Relaxed surfaces of Tc3NbMo2 (P-3m1)

Miller indices refer to the conventional cell with roughly a = 4.4 Å, c = 5.4 Å. A slab's termination, or an adsorbate's site, needn't be the most stable one. Unless it was free, the lattice is the bulk crystal's, which may come from another functional.

A (10-10) slab (8 Mo, 4 Nb and 12 Tc atoms), relaxed in r2SCAN+rVV10 with the first 8 atoms held:
24
Lattice="4.4142 0 0 0 5.4083 0 0 0 28.797" pbc="T T F"
Tc 0 1.802 12.487
Mo 0 4.532 12.487
Mo 2.207 0.876 13.761
Tc 2.207 3.606 13.761
Tc 0 0 15.036
Nb 0 2.704 15.036
Tc 2.207 1.802 16.31
Mo 2.207 4.532 16.31
Nb 0 2.748 7.427
Tc 0 0.005 7.651
Mo 2.207 4.516 8.552
Tc 2.207 1.907 8.679
Mo 0 0.857 9.896
Tc 0 3.574 9.941
Nb 2.207 2.693 11.198
Tc 2.207 5.38 11.17
Mo 0 0.918 17.628
Tc 0 3.656 17.603
Tc 2.207 0.043 18.848
Nb 2.207 2.76 18.888
Tc 0 1.725 20.145
Mo 0 4.477 20.245
Mo 2.207 0.859 21.241
Tc 2.207 3.585 21.211

A (10-10) slab (8 Mo, 4 Nb and 12 Tc atoms), relaxed in r2SCAN+rVV10:
24
Lattice="4.4142 0 0 0 5.4083 0 0 0 28.797" pbc="T T F"
Mo 0 0.95 7.559
Tc 0 3.682 7.623
Nb 2.207 2.746 8.563
Tc 2.207 0.127 8.669
Mo 0 4.464 9.908
Tc 0 1.783 9.957
Mo 2.207 0.873 11.178
Tc 2.207 3.607 11.188
Tc 0 0.011 12.495
Nb 0 2.712 12.523
Tc 2.207 1.814 13.758
Mo 2.207 4.559 13.764
Mo 0 0.849 15.033
Tc 0 3.594 15.039
Nb 2.207 2.696 16.274
Tc 2.207 5.397 16.302
Tc 0 1.802 17.609
Mo 0 4.535 17.619
Tc 2.207 3.626 18.84
Mo 2.207 0.945 18.889
Tc 0 5.281 20.128
Nb 0 2.662 20.234
Tc 2.207 1.726 21.174
Mo 2.207 4.458 21.238

A (10-12) slab (10 Mo, 5 Nb and 15 Tc atoms), relaxed in r2SCAN+rVV10:
30
Lattice="4.4142 0 0 0 9.3651 0 0 0 23.6522" pbc="T T F"
Nb 0 1.574 7.297
Mo 0 4.721 7.39
Mo 0 7.806 7.433
Tc 2.207 3.167 7.595
Tc 2.207 6.218 7.571
Tc 2.207 9.336 7.561
Mo 2.207 1.556 9.548
Tc 0 0.03 9.611
Tc 0 3.118 9.601
Mo 2.207 4.686 9.578
Tc 0 6.223 9.611
Nb 2.207 7.811 9.62
Tc 2.207 0.002 11.826
Mo 0 1.553 11.804
Tc 2.207 3.112 11.798
Nb 0 4.685 11.826
Mo 0 7.817 11.848
Tc 2.207 6.258 11.854
Nb 2.207 1.558 14.032
Tc 0 3.147 14.041
Tc 0 9.339 14.041
Mo 2.207 4.684 14.075
Tc 0 6.252 14.052
Mo 2.207 7.814 14.105
Tc 2.207 0.034 16.092
Tc 2.207 3.151 16.082
Tc 2.207 6.203 16.058
Mo 0 1.564 16.22
Mo 0 4.649 16.262
Nb 0 7.796 16.355

A (0001) slab (6 Mo, 3 Nb and 9 Tc atoms), relaxed in r2SCAN+rVV10 with the first 8 atoms held:
18
Lattice="4.4142 0 0 -2.2071 3.8228 0 0 0 30.1028" pbc="T T F"
Tc 0 2.549 11.896
Nb 0 0 12.798
Tc 2.207 1.274 13.701
Mo 0 2.549 14.627
Tc 0 0 15.503
Mo 2.207 1.274 16.378
Tc 0 2.549 17.304
Nb 0 0 18.207
Nb 0 0 7.597
Tc 2.207 1.274 8.433
Mo 0 2.549 8.995
Tc 0 0 10.135
Mo 2.207 1.274 10.943
Tc 2.207 1.274 19.132
Mo 0 2.549 20.065
Tc 0 0 20.945
Mo 2.207 1.274 21.784
Tc 0 2.549 22.431

A (11-20) slab (10 Mo, 5 Nb and 15 Tc atoms), relaxed in r2SCAN+rVV10:
30
Lattice="5.4083 0 0 0 7.6456 0 0 0 23.6084" pbc="T T F"
Nb 2.704 0 7.253
Mo 0.895 2.549 7.403
Mo 4.513 5.096 7.403
Tc 0 0 7.571
Tc 3.584 2.543 7.556
Tc 1.824 5.103 7.556
Mo 4.493 1.265 9.547
Mo 0.915 6.381 9.547
Tc 1.795 1.267 9.587
Tc 0 3.823 9.59
Nb 2.704 3.823 9.595
Tc 3.613 6.379 9.587
Tc 0 0 11.804
Nb 2.704 0 11.804
Mo 0.877 2.541 11.804
Tc 3.615 2.549 11.804
Tc 1.793 5.096 11.804
Mo 4.532 5.105 11.804
Tc 1.795 1.267 14.022
Tc 0 3.823 14.019
Nb 2.704 3.823 14.013
Tc 3.613 6.379 14.022
Mo 4.493 1.265 14.062
Mo 0.915 6.381 14.062
Tc 0 0 16.037
Tc 3.584 2.543 16.052
Tc 1.824 5.103 16.052
Mo 0.895 2.549 16.205
Mo 4.513 5.096 16.205
Nb 2.704 0 16.355

A (21-32) slab (18 Mo, 9 Nb and 27 Tc atoms), relaxed in r2SCAN+rVV10:
54
Lattice="6.9811 0 0 -1.3988 10.2584 0 0 0 24.999" pbc="T T F"
Nb 2.136 7.461 7.44
Mo 0.751 0.598 7.568
Tc 2.877 2.226 7.632
Mo 4.901 4.015 7.585
Tc 4.202 9.117 7.629
Tc -0.062 5.788 7.651
Nb 0.734 3.455 8.541
Mo 3.539 0.013 8.59
Mo 4.888 6.875 8.599
Tc 5.688 1.767 8.656
Tc 2.878 5.23 8.685
Tc 0.102 8.64 8.685
Mo 3.475 2.819 9.91
Mo 0.669 6.264 9.911
Tc 1.389 1.147 9.958
Tc 5.591 4.53 9.959
Tc 2.754 7.979 9.965
Nb 4.865 9.681 9.953
Tc 4.151 0.557 11.194
Mo 6.257 2.277 11.205
Tc 1.375 3.98 11.18
Nb 3.476 5.694 11.214
Tc 5.577 7.39 11.2
Mo 0.688 9.095 11.205
Tc 6.97 0.006 12.504
Nb 2.092 1.711 12.5
Tc 4.194 3.415 12.495
Mo -0.688 5.122 12.486
Tc 1.392 6.84 12.5
Mo 3.473 8.558 12.513
Mo 4.908 1.144 13.794
Tc 0.032 2.865 13.805
Mo 2.097 4.585 13.794
Tc 4.188 6.29 13.799
Nb -0.691 7.987 13.785
Tc 1.41 9.7 13.819
Tc 2.795 2.275 15.041
Nb 4.901 3.999 15.046
Tc 0.031 5.702 15.034
Tc 4.175 9.15 15.04
Mo 0.708 0.603 15.09
Mo 2.115 7.416 15.088
Tc 5.476 1.655 16.343
Tc 2.682 5.04 16.314
Tc -0.093 8.45 16.314
Mo 0.644 3.409 16.409
Mo 4.877 6.805 16.4
Nb 2.05 10.225 16.458
Tc 2.847 7.892 17.348
Tc 1.307 1.195 17.367
Mo 3.433 2.823 17.431
Tc 5.564 4.563 17.37
Mo 4.865 9.665 17.414
Nb 0.649 6.22 17.559

A (10-11) slab (20 Mo, 10 Nb and 30 Tc atoms), relaxed in r2SCAN+rVV10:
60
Lattice="4.4142 0 0 0 13.246 0 0 0 30.3886" pbc="T T F"
Tc 0 12.926 7.603
Mo 2.207 11.778 8.089
Mo 0 5.101 8.182
Tc 2.207 3.724 8.632
Tc 0 10.244 8.645
Nb 0 2.163 8.819
Nb 2.207 8.794 8.835
Tc 2.207 0.79 9.482
Tc 0 7.368 9.554
Mo 2.207 5.963 9.816
Mo 0 12.51 9.935
Tc 0 4.391 10.533
Tc 2.207 11.001 10.548
Mo 2.207 2.991 10.991
Mo 0 9.573 11.02
Tc 0 1.508 11.503
Tc 2.207 8.131 11.562
Nb 2.207 0.016 12.069
Nb 0 6.614 12.053
Tc 2.207 5.155 12.556
Tc 0 11.76 12.6
Mo 2.207 10.276 13.127
Mo 0 3.644 13.16
Tc 2.207 2.207 13.61
Tc 0 8.815 13.644
Mo 0 0.736 14.176
Mo 2.207 7.352 14.196
Tc 0 5.884 14.675
Tc 2.207 12.52 14.68
Nb 2.207 4.418 15.194
Nb 0 11.041 15.194
Tc 0 2.952 15.714
Tc 2.207 9.563 15.709
Mo 2.207 1.484 16.193
Mo 0 8.1 16.213
Tc 0 0.021 16.745
Tc 2.207 6.629 16.779
Mo 0 5.192 17.228
Mo 2.207 11.806 17.262
Tc 2.207 3.682 17.832
Tc 0 10.322 17.789
Nb 0 2.222 18.336
Nb 2.207 8.82 18.32
Tc 2.207 0.705 18.826
Tc 0 7.328 18.886
Mo 2.207 5.845 19.397
Mo 0 12.509 19.368
Tc 2.207 11.081 19.84
Tc 0 4.445 19.856
Mo 0 9.573 20.454
Mo 2.207 2.874 20.572
Tc 0 1.468 20.835
Tc 2.207 8.046 20.906
Nb 2.207 0.042 21.554
Nb 0 6.674 21.569
Tc 0 11.838 21.744
Tc 2.207 5.113 21.757
Mo 0 3.735 22.207
Mo 2.207 10.304 22.299
Tc 0 9.156 22.785

A (01-14) slab (18 Mo, 9 Nb and 27 Tc atoms), relaxed in r2SCAN+rVV10:
54
Lattice="4.4142 0 0 0 16.2195 0 0 0 25.0256" pbc="T T F"
Nb 2.207 13.429 7.442
Mo 2.207 2.652 7.616
Tc 2.207 5.444 7.643
Mo 2.207 8.071 7.59
Tc 2.207 16.126 7.615
Tc 2.207 10.774 7.671
Nb 0 0.858 8.587
Mo 0 6.265 8.615
Mo 0 11.664 8.573
Tc 0 3.539 8.679
Tc 0 8.871 8.677
Tc 0 14.249 8.712
Mo 2.207 9.938 9.945
Mo 2.207 15.343 9.888
Tc 2.207 1.809 9.979
Nb 2.207 4.531 9.971
Tc 2.207 7.234 9.985
Tc 2.207 12.627 9.958
Tc 0 -0.001 11.197
Mo 0 2.709 11.21
Tc 0 5.435 11.24
Nb 0 8.13 11.245
Tc 0 10.856 11.181
Mo 0 13.539 11.195
Mo 2.207 0.898 12.48
Tc 2.207 3.604 12.513
Mo 2.207 6.31 12.546
Tc 2.207 9.017 12.546
Nb 2.207 11.714 12.513
Tc 2.207 14.41 12.479
Tc 0 1.773 13.785
Mo 0 4.499 13.815
Tc 0 7.21 13.828
Mo 0 9.889 13.831
Tc 0 12.571 13.845
Nb 0 15.297 13.78
Tc 2.207 5.399 15.046
Tc 2.207 16.194 15.041
Nb 2.207 2.677 15.055
Mo 2.207 8.085 15.138
Tc 2.207 10.8 15.067
Mo 2.207 13.49 15.08
Tc 0 3.669 16.346
Tc 0 9.178 16.314
Tc 0 14.557 16.349
Mo 0 0.943 16.41
Nb 0 6.35 16.439
Mo 0 11.763 16.453
Tc 2.207 1.764 17.383
Mo 2.207 4.557 17.41
Tc 2.207 7.302 17.41
Tc 2.207 12.654 17.354
Mo 2.207 15.356 17.436
Nb 2.207 9.999 17.584

A (01-11) slab (10 Mo, 5 Nb and 15 Tc atoms), relaxed in r2SCAN+rVV10 with the first 12 atoms held:
30
Lattice="4.4142 0 0 -2.2071 6.623 0 0 0 28.8429" pbc="T T F"
Tc 0 0 12.087
Tc 2.207 2.207 12.087
Tc 0 4.414 12.088
Mo 0 2.227 13.633
Nb 0 6.621 13.648
Mo 2.207 4.393 13.663
Tc 2.207 2.206 15.208
Tc 0 4.413 15.209
Tc 2.207 6.62 15.209
Nb 0 2.205 16.77
Mo 2.207 4.433 16.755
Mo 0 6.599 16.785
Nb 0 2.208 7.467
Mo 2.207 4.756 7.563
Mo 0 6.313 7.589
Tc 2.207 2.2 8.907
Tc 0 4.253 8.942
Tc 0 0.162 8.963
Nb 2.207 4.434 10.499
Mo 0 6.612 10.486
Mo 0 2.203 10.608
Tc 2.207 2.189 18.281
Tc 0 4.427 18.266
Tc 2.207 6.609 18.281
Nb 2.207 4.41 19.928
Mo 0 2.202 19.98
Mo 0 6.616 19.982
Tc 0 0.035 21.224
Tc 2.207 2.153 21.228
Tc 0 4.405 21.224

A (10-13) slab (28 Mo, 14 Nb and 42 Tc atoms), relaxed in r2SCAN+rVV10:
84
Lattice="4.4142 0 0 0 25.3595 0 0 0 26.1939" pbc="T T F"
Nb 0 1.312 7.539
Tc 2.207 2.744 7.924
Tc 0 15.517 7.893
Mo 0 4.36 7.969
Mo 2.207 16.936 8.11
Tc 0 18.553 8.336
Tc 2.207 5.699 8.396
Mo 0 7.316 8.505
Mo 2.207 19.935 8.499
Tc 2.207 8.76 8.877
Nb 0 10.383 8.895
Tc 0 21.511 8.913
Nb 2.207 23.056 8.92
Mo 2.207 0.705 9.429
Tc 2.207 11.92 9.435
Mo 0 13.436 9.421
Tc 0 24.652 9.367
Tc 2.207 14.926 9.803
Tc 0 2.335 9.875
Mo 0 16.503 10.029
Mo 2.207 3.832 10.129
Tc 0 5.366 10.415
Tc 2.207 18.077 10.394
Nb 2.207 6.922 10.676
Nb 0 19.593 10.671
Tc 0 8.479 10.917
Tc 2.207 21.154 10.942
Mo 2.207 9.993 11.096
Mo 0 22.666 11.131
Tc 0 11.49 11.439
Tc 2.207 24.171 11.437
Mo 0 0.354 11.701
Mo 2.207 13.025 11.655
Tc 0 14.541 11.932
Tc 2.207 1.869 11.999
Nb 0 3.435 12.332
Nb 2.207 16.099 12.262
Tc 2.207 4.984 12.613
Tc 0 17.661 12.585
Mo 0 6.531 12.878
Mo 2.207 19.193 12.862
Tc 2.207 8.071 13.097
Tc 0 20.751 13.097
Mo 0 9.612 13.316
Mo 2.207 22.309 13.332
Tc 2.207 11.159 13.581
Tc 0 23.841 13.609
Nb 2.207 0.043 13.932
Nb 0 12.708 13.862
Tc 2.207 14.274 14.194
Tc 0 1.602 14.262
Mo 2.207 3.117 14.539
Mo 0 15.789 14.493
Tc 0 4.652 14.755
Tc 2.207 17.331 14.757
Mo 2.207 6.15 15.098
Mo 0 18.836 15.063
Tc 0 7.663 15.276
Tc 2.207 20.348 15.252
Nb 2.207 9.221 15.518
Nb 0 21.909 15.523
Tc 0 10.776 15.779
Tc 2.207 23.425 15.8
Mo 2.207 12.31 16.065
Mo 0 24.999 16.165
Tc 0 13.807 16.319
Tc 2.207 1.217 16.391
Mo 0 2.707 16.773
Tc 2.207 4.223 16.759
Mo 2.207 15.437 16.765
Tc 0 16.85 16.827
Nb 0 5.76 17.299
Tc 2.207 7.382 17.317
Nb 2.207 18.446 17.274
Tc 0 19.991 17.281
Mo 0 8.827 17.689
Mo 2.207 21.567 17.695
Tc 2.207 10.444 17.798
Tc 0 22.949 17.858
Mo 2.207 24.566 18.084
Mo 0 11.783 18.225
Tc 0 0.625 18.301
Tc 2.207 13.399 18.27
Nb 0 14.831 18.654

A (01-12) slab (10 Mo, 5 Nb and 15 Tc atoms), relaxed in r2SCAN+rVV10:
30
Lattice="4.4142 0 0 0 9.3651 0 0 0 25.124" pbc="T T F"
Mo 2.207 3.621 7.649
Tc 0 8.373 7.694
Nb 0 1.553 8.095
Tc 2.207 6.161 8.34
Mo 2.207 8.88 8.767
Tc 0 4.115 8.879
Mo 0 6.762 9.534
Tc 2.207 2.059 9.584
Tc 0 0.027 10.373
Nb 2.207 4.701 10.399
Mo 0 2.624 11.079
Tc 2.207 7.314 11.097
Mo 2.207 0.533 11.745
Tc 0 5.212 11.836
Tc 2.207 3.121 12.562
Nb 0 7.803 12.562
Tc 0 1.03 13.288
Mo 2.207 5.709 13.379
Mo 0 3.618 14.045
Tc 2.207 8.293 14.027
Nb 2.207 1.54 14.725
Tc 0 6.215 14.751
Tc 2.207 4.183 15.54
Mo 0 8.845 15.59
Tc 0 2.127 16.245
Mo 2.207 6.727 16.357
Tc 2.207 0.081 16.784
Nb 0 4.689 17.029
Tc 0 7.234 17.43
Mo 2.207 2.621 17.475

A (20-21) slab (12 Mo, 6 Nb and 18 Tc atoms), relaxed in r2SCAN+rVV10 with the first 12 atoms held:
36
Lattice="4.4142 0 0 2.2071 11.4723 0 0 0 24.7007" pbc="T T F"
Mo 4.414 2.575 11.011
Nb 2.207 6.375 11.003
Mo 4.414 10.175 10.994
Tc 2.207 1.277 11.904
Tc 4.414 5.1 11.904
Tc 2.207 8.925 11.904
Nb 0 0.002 12.805
Mo 2.207 3.802 12.797
Mo 4.414 7.674 12.813
Tc 4.414 2.552 13.706
Tc 2.207 6.376 13.706
Tc 4.414 10.199 13.706
Nb 4.414 7.657 7.596
Mo 2.207 3.834 7.704
Mo 2.207 11.46 7.692
Tc 4.414 2.559 8.423
Tc 2.207 6.38 8.426
Tc 4.414 10.18 8.438
Nb 2.207 1.276 9.049
Mo 4.414 5.117 9.015
Mo 2.207 8.91 9.048
Tc 0 0.001 10.131
Tc 2.207 3.813 10.137
Tc 4.414 7.662 10.128
Nb 4.414 5.103 14.609
Mo 2.207 1.288 14.667
Mo 2.207 8.914 14.677
Tc 2.207 3.839 15.495
Tc 4.414 7.664 15.495
Tc 2.207 11.448 15.507
Mo 4.414 2.583 16.344
Mo 2.207 6.332 16.36
Nb 4.414 10.196 16.427
Tc 2.207 1.419 17.04
Tc 2.207 8.753 17.047
Tc 4.414 5.098 17.078

A (11-21) slab (24 Mo, 12 Nb and 36 Tc atoms), relaxed in r2SCAN+rVV10:
72
Lattice="6.9811 0 0 1.3924 12.7948 0 0 0 27.041" pbc="T T F"
Tc 0.065 0.106 7.659
Mo 2.085 1.629 7.917
Mo 6.042 8.065 8.01
Tc 4.242 3.353 8.279
Tc 1.397 9.685 8.281
Nb 3.511 11.331 8.315
Nb 6.292 4.981 8.4
Tc 4.06 0.271 8.869
Tc 1.377 6.67 8.935
Mo 6.257 1.986 8.962
Mo 3.469 8.351 9.038
Tc 1.334 3.615 9.435
Tc 5.537 10.043 9.47
Mo 3.505 5.382 9.645
Mo 7.686 11.712 9.669
Tc 1.399 0.602 10.13
Tc 5.553 6.978 10.117
Nb 3.536 2.322 10.45
Nb 7.694 8.679 10.454
Tc 5.639 3.984 10.814
Tc 2.83 10.387 10.785
Mo 0.716 5.653 11.11
Mo 4.902 12.05 11.126
Tc 5.636 0.933 11.445
Tc 2.829 7.325 11.503
Mo 0.689 2.604 11.782
Mo 4.87 8.999 11.806
Tc 2.792 4.293 12.132
Tc 6.992 10.673 12.156
Nb 4.876 5.91 12.513
Nb 2.084 12.336 12.516
Tc 2.797 1.213 12.835
Tc 6.983 7.597 12.833
Mo 4.905 2.856 13.199
Mo 2.112 9.281 13.176
Tc 6.984 4.571 13.526
Tc 4.184 10.964 13.515
Mo 6.262 12.679 13.842
Mo 2.074 6.254 13.865
Tc 6.978 1.527 14.206
Tc 4.184 7.938 14.208
Nb 2.103 3.198 14.525
Nb 6.291 9.624 14.528
Tc 4.175 4.862 14.885
Tc 1.395 11.242 14.909
Mo 6.297 6.536 15.235
Mo 2.105 0.136 15.259
Tc 1.358 8.21 15.538
Tc 4.139 1.807 15.596
Mo 6.266 3.485 15.915
Mo 3.471 9.882 15.931
Tc 5.529 11.551 16.227
Tc 1.357 5.147 16.256
Nb 6.24 0.418 16.591
Nb 3.474 6.855 16.587
Tc 1.396 2.138 16.911
Tc 5.615 8.557 16.924
Mo 3.482 3.823 17.372
Mo 7.663 10.153 17.396
Tc 5.631 5.492 17.571
Tc 2.853 11.92 17.606
Mo 7.699 7.183 18.003
Mo 3.519 0.754 18.079
Tc 2.81 8.865 18.106
Tc 5.715 2.469 18.172
Nb 4.876 10.554 18.641
Nb 0.676 4.203 18.726
Tc 2.79 5.85 18.76
Tc 6.926 12.182 18.762
Mo 5.126 7.469 19.031
Mo 0.71 1.111 19.124
Tc 2.729 2.634 19.382

A (11-22) slab (12 Mo, 6 Nb and 18 Tc atoms), relaxed in r2SCAN+rVV10:
36
Lattice="6.9811 0 0 0 7.6456 0 0 0 24.4704" pbc="T T F"
Mo 4.936 1.037 7.647
Tc 1.418 5.219 7.633
Nb 2.033 0.011 7.937
Tc 5.479 3.809 8.173
Mo 6.272 6.359 8.485
Tc 2.862 2.429 8.667
Mo 3.502 5.121 8.983
Tc 0.002 1.188 9.111
Nb 0.707 3.816 9.568
Tc 4.169 7.592 9.682
Mo 4.885 2.59 10.209
Tc 1.417 6.398 10.275
Mo 2.12 1.292 10.791
Tc 5.588 5.113 10.817
Nb 6.305 0.029 11.377
Tc 2.807 3.875 11.35
Tc 0.043 2.561 11.947
Mo 3.507 6.366 11.972
Tc 4.15 1.262 12.524
Mo 0.686 5.103 12.498
Nb 4.869 3.794 13.093
Tc 1.386 7.593 13.12
Mo 2.073 2.53 13.679
Tc 5.586 6.356 13.654
Tc 2.776 5.07 14.196
Mo 6.289 1.233 14.261
Tc 0.024 3.876 14.788
Nb 3.486 0.007 14.903
Tc 4.191 2.635 15.359
Mo 0.691 6.347 15.487
Tc 1.331 1.394 15.804
Mo 4.902 5.109 15.985
Tc 5.696 0.014 16.297
Nb 2.16 3.812 16.534
Mo 6.238 2.786 16.824
Tc 2.775 6.25 16.837

A (02-21) slab (12 Mo, 6 Nb and 18 Tc atoms), relaxed in r2SCAN+rVV10 with the first 14 atoms held:
36
Lattice="4.4142 0 0 -2.2071 11.4723 0 0 0 25.3009" pbc="T T F"
Mo 2.207 8.048 10.702
Tc 0 3.397 10.994
Nb 0 10.197 11.294
Tc 2.207 5.523 11.595
Mo 0 0.873 11.887
Tc 0 7.647 12.196
Mo 2.207 2.949 12.504
Tc 2.207 9.77 12.797
Nb 0 5.097 13.097
Tc 2.207 0.424 13.397
Mo 2.207 7.246 13.689
Tc 0 2.548 13.998
Mo 0 9.322 14.307
Tc 2.207 4.671 14.599
Tc 2.207 1.919 7.644
Nb 2.207 9.13 7.811
Tc 0 4.259 8.19
Mo 0 11.044 8.338
Mo 0 1.709 8.798
Tc 2.207 6.53 8.771
Tc 0 8.568 9.202
Nb 2.207 3.831 9.395
Tc 2.207 10.648 9.775
Mo 0 5.982 9.959
Tc 2.207 1.288 10.442
Nb 2.207 11.385 14.945
Tc 0 6.696 15.238
Mo 2.207 2.155 15.524
Tc 2.207 8.713 15.736
Mo 0 4.252 16.203
Tc 0 11.334 16.514
Nb 2.207 6.305 16.725
Tc 0 1.79 16.831
Mo 0 8.943 17.058
Tc 2.207 3.85 17.363
Mo 2.207 10.403 17.533
